Relaxed structures: Pna21 BeSiN2(100) on P42/mnm TiO2(100)

1 cell of BeSiN2(100) on 2 of TiO2(100), with [001] along [010]; the film is strained by +3.1% and −1.8% in the plane and −0.3% along its normal. The learned potential PET-MAD placed the film on the substrate, for up to three pairs of terminations. DFT then relaxed up to 6 Å on each side of the interface, with the rest of the substrate held and the rest of the film rigid, and the same atoms of each slab alone.

The strained slab of Pna21 BeSiN2(100) alone (14 Be, 28 N and 14 Si atoms), relaxed in r2SCAN+rVV10:
56
Lattice="0 4.5875 0 -5.9148 0 0 0 0 28.8" pbc="T T F"
N -4.944 1.474 6.615
N -1.989 1.45 6.636
Be -4.934 3.022 6.812
Si -1.969 3.072 6.835
Si -3.525 0.927 7.292
Be -0.435 0.898 7.254
N -3.444 3.761 7.286
N -0.502 3.741 7.376
N -3.453 1.414 9.029
N -0.465 1.45 9.108
Be -3.446 3.14 9.092
Si -0.475 3.172 9.069
Be -1.966 0.886 9.844
N -4.931 3.74 9.821
Si -4.905 0.902 9.852
N -1.937 3.721 9.85
N -4.883 1.42 11.513
N -1.986 1.444 11.543
Be -4.917 3.168 11.512
Si -1.954 3.18 11.505
Si -3.437 0.887 12.342
Be -0.476 0.873 12.338
N -3.408 3.736 12.302
N -0.508 3.718 12.333
N -3.467 1.424 13.989
N -0.452 1.44 14.022
Be -3.433 3.166 13.987
Si -0.48 3.18 13.982
Si -4.911 0.887 14.818
Be -1.96 0.878 14.813
N -4.944 3.739 14.781
N -1.925 3.719 14.81
N -4.883 1.42 16.467
N -1.986 1.444 16.496
Be -4.917 3.168 16.465
Si -1.954 3.18 16.458
Si -3.437 0.887 17.295
Be -0.476 0.873 17.291
N -3.408 3.736 17.255
N -0.508 3.718 17.286
N -3.458 1.43 18.95
Be -3.428 3.181 18.949
Si -0.486 3.199 18.939
N -0.461 1.45 18.973
Be -1.943 0.847 19.679
Si -4.922 0.878 19.723
N -4.927 3.747 19.683
N -1.938 3.709 19.764
N -4.892 1.441 21.417
N -1.945 1.468 21.522
Si -1.866 3.22 21.493
Be -4.959 3.182 21.553
Si -3.422 0.772 21.949
Be -0.463 0.719 21.971
N -3.405 3.738 22.153
N -0.449 3.762 22.177
